Relaxed point defects in ZnSiN2 (P-42c)

Each is one defect in a periodic cell, named by the atoms that it adds and removes. Nearby atoms may have rearranged, and its site needn't be the most stable one. Unless it was free, the lattice is the bulk crystal's, which may come from another functional.

One interstitial Cl atom (ClN40Si20Zn20, charge -1), loosely relaxed in r2SCAN:
81
Lattice="4.4134 0 8.37 4.4134 -8.8268 0 8.8268 4.4134 0" pbc="T T T"
Si 6.641 -6.665 0.026
Zn 13.228 -4.415 0.033
N 11.245 -0.956 0.778
N 5.899 -3.187 0.939
N 10.045 -3.421 0.991
N 3.154 -1.108 1.022
N 7.583 -1.009 0.967
N 5.742 1.064 1.015
N 10.049 1.251 1.046
N 7.465 3.329 1.011
N 5.806 -7.84 1.059
N 7.491 -5.544 1.052
Cl 4.542 -5.136 1.566
Zn 4.457 -2.265 2.046
Si 10.869 0.034 2.036
Zn 8.824 -6.651 2.091
Si 6.552 -4.467 2.097
Si 10.965 -4.443 2.052
Zn 8.803 -2.225 2.059
Si 2.293 -0.063 2.11
Si 6.651 -0.007 2.052
Zn 8.768 2.272 2.106
Zn 13.556 -2.613 2.535
N 7.484 -3.352 3.14
N 11.859 -3.388 3.134
N 5.77 -1.096 3.105
N 7.487 1.082 3.138
N 11.87 1.065 3.128
N 7.582 -7.818 3.188
N 10.124 -5.522 3.154
N 10.08 -1.077 3.165
N 10.167 3.329 3.152
N 5.974 -5.553 3.444
Si 10.977 -2.212 4.126
Zn 13.22 -4.513 4.199
Zn 4.436 -4.433 4.165
Zn 8.779 -4.444 4.173
Si 6.626 -2.219 4.156
Zn 4.479 -0.07 4.19
Zn 8.802 0.023 4.172
Si 6.59 2.173 4.181
Si 11.034 2.188 4.17
Si 6.766 -6.716 4.322
N 12.144 -1.372 5.108
N 12.146 -5.788 5.212
N 14.342 -3.218 5.201
N 5.497 -3.079 5.203
N 9.874 -3.106 5.185
N 7.74 -1.304 5.177
N 5.504 1.272 5.235
N 9.9 1.319 5.203
N 12.166 3.067 5.2
N 7.853 -5.776 5.32
Si 13.207 -2.273 6.141
Zn 11.033 -4.435 6.213
Si 8.828 -2.16 6.221
Zn 11.086 0.006 6.202
Si 8.867 -6.684 6.344
Zn 15.462 -4.483 6.305
Zn 6.62 -4.445 6.267
Si 4.424 -2.206 6.264
Zn 6.635 -0.022 6.274
Si 8.822 2.17 6.278
N 14.222 -1.366 7.128
N 12.16 -3.119 7.24
N 9.968 -5.79 7.322
N 14.302 -5.775 7.332
N 7.724 -3.021 7.281
N 5.484 -1.294 7.32
N 9.944 -1.283 7.253
N 7.758 1.287 7.342
N 12.17 1.323 7.307
N 7.725 -7.54 7.365
Zn 9.041 -4.186 8.027
Zn 13.154 -4.466 8.334
Si 15.272 -2.251 8.277
Si 11.128 -2.128 8.285
Zn 8.863 -0.028 8.348
Zn 13.359 -0.001 8.301
Si 11.034 2.178 8.346
Si 6.601 -2.173 8.367

One interstitial Cl atom (ClN40Si20Zn20, charge +1), loosely relaxed in r2SCAN:
81
Lattice="4.4134 0 8.37 4.4134 -8.8268 0 8.8268 4.4134 0" pbc="T T T"
Si 6.595 -2.217 0.002
N 7.405 -5.37 0.929
N 5.886 0.987 0.919
N 5.727 -7.754 1.034
N 5.668 -3.299 1.039
N 10.186 -3.347 1.021
N 3.017 -1.126 1.015
N 7.538 -1.145 1.031
N 11.917 -1.084 1.006
N 10.129 1.038 1.003
N 7.544 3.342 1.005
Zn 8.985 -5.696 1.88
Zn 4.429 -6.581 2.062
Si 6.554 -4.367 2.079
Si 11.168 -4.349 2.081
Zn 4.365 -2.19 2.103
Zn 8.855 -2.236 2.088
Si 2.043 -0.128 2.073
Si 6.673 -0.061 2.082
Si 11.021 -0.018 2.068
Zn 8.786 2.123 2.055
Cl 4.227 1.088 2.289
N 5.732 -5.485 3.14
N 7.521 -3.366 3.133
N 11.993 -3.275 3.149
N 10.15 -1.095 3.136
N 11.888 1.061 3.139
N 10.291 -5.38 3.189
N 5.766 -1.135 3.151
N 7.49 1.046 3.152
N 10.037 3.229 3.153
N 7.232 -7.964 3.349
Si 6.533 -6.595 4.235
Zn 8.836 -4.398 4.22
Zn 13.222 -4.432 4.21
Si 6.644 -2.242 4.178
Si 11.047 -2.192 4.18
Zn 8.828 -0.028 4.178
Zn 13.216 0.01 4.167
Si 6.644 2.19 4.18
Si 10.986 2.151 4.184
Zn 4.509 -0.157 4.362
N 7.747 -5.754 5.177
N 12.161 -5.76 5.235
N 5.501 -3.118 5.195
N 9.921 -3.09 5.207
N 14.267 -3.093 5.245
N 7.756 -1.345 5.209
N 12.151 -1.296 5.214
N 5.491 1.317 5.197
N 9.883 1.28 5.24
N 12.121 3.024 5.222
Si 8.819 -6.633 6.253
Zn 6.615 -4.427 6.266
Zn 11.021 -4.43 6.265
Zn 15.439 -4.426 6.25
Si 8.83 -2.225 6.269
Si 13.203 -2.185 6.277
Zn 6.643 -0.018 6.275
Zn 11.021 -0.014 6.297
Si 8.824 2.181 6.29
Si 13.245 2.161 6.257
N 7.743 -7.516 7.302
N 9.886 -5.752 7.316
N 14.327 -5.752 7.341
N 7.742 -3.114 7.312
N 12.123 -3.076 7.312
N 5.488 -1.343 7.299
N 9.895 -1.345 7.332
N 14.318 -1.336 7.319
N 12.191 1.291 7.316
N 7.744 1.314 7.356
Zn 13.275 -4.326 8.224
Zn 8.821 -4.417 8.348
Si 6.593 -2.254 8.338
Si 15.458 -2.205 8.339
Zn 8.799 -0.052 8.327
Zn 4.43 -0.002 8.308
Si 11.091 2.196 8.333
Si 11.011 -6.63 8.351
Zn 13.229 -0.042 8.357

One interstitial Cl atom (ClN40Si20Zn20, atomic moments summing to 0.7 μB), loosely relaxed in r2SCAN:
81
Lattice="4.4134 0 8.37 4.4134 -8.8268 0 8.8268 4.4134 0" pbc="T T T"
Si 6.648 -6.666 0.021
Zn 13.236 -4.416 0.026
N 11.251 -0.848 0.653
N 5.826 -7.852 1.048
N 7.501 -5.535 1.046
N 10.077 -3.385 0.995
N 5.862 -3.27 0.995
N 3.161 -1.128 1.027
N 7.562 -1.038 0.983
N 5.748 1.063 1.011
N 10.029 1.239 1.04
N 7.469 3.337 1.005
Cl 4.299 -5.341 1.538
Si 10.877 0.083 2.049
Zn 8.837 -6.657 2.084
Si 6.638 -4.445 2.113
Si 10.981 -4.441 2.057
Zn 4.457 -2.268 2.07
Zn 8.813 -2.214 2.063
Si 2.306 -0.072 2.106
Si 6.644 -0.009 2.06
Zn 8.761 2.28 2.112
Zn 13.605 -2.708 2.568
N 10.129 -5.521 3.147
N 7.527 -3.334 3.15
N 5.767 -1.099 3.114
N 10.118 -1.076 3.123
N 7.491 1.077 3.139
N 11.877 1.079 3.13
N 7.575 -7.801 3.18
N 11.867 -3.399 3.15
N 10.168 3.329 3.153
N 5.954 -5.509 3.366
Si 10.993 -2.21 4.126
Zn 13.23 -4.522 4.224
Zn 4.432 -4.42 4.157
Zn 8.812 -4.438 4.186
Si 6.636 -2.212 4.164
Zn 4.472 -0.058 4.188
Zn 8.818 0.015 4.162
Si 6.594 2.173 4.178
Si 11.034 2.195 4.181
Si 6.756 -6.675 4.287
N 12.143 -1.354 5.117
N 12.148 -5.79 5.215
N 14.339 -3.168 5.189
N 5.501 -3.08 5.2
N 9.888 -3.092 5.189
N 7.754 -1.301 5.182
N 5.501 1.281 5.232
N 9.905 1.31 5.207
N 12.168 3.075 5.202
N 7.834 -5.76 5.307
Zn 11.037 -4.437 6.21
Si 13.187 -2.26 6.157
Si 8.829 -2.168 6.232
Zn 11.067 -0.007 6.229
Si 8.866 -6.668 6.329
Zn 15.458 -4.47 6.284
Zn 6.615 -4.432 6.269
Si 4.426 -2.204 6.261
Zn 6.637 -0.016 6.271
Si 8.824 2.167 6.278
N 14.206 -1.354 7.162
N 9.965 -5.784 7.326
N 14.305 -5.764 7.324
N 12.151 -3.123 7.262
N 7.731 -3.039 7.292
N 5.489 -1.297 7.317
N 9.94 -1.316 7.29
N 7.764 1.286 7.343
N 12.162 1.328 7.301
N 7.73 -7.525 7.36
Zn 9.052 -4.204 8.061
Si 15.269 -2.273 8.234
Zn 13.181 -4.46 8.331
Si 11.104 -2.171 8.325
Zn 13.289 0.018 8.302
Si 11.032 2.187 8.344
Si 6.604 -2.175 8.361
Zn 8.86 -0.031 8.354
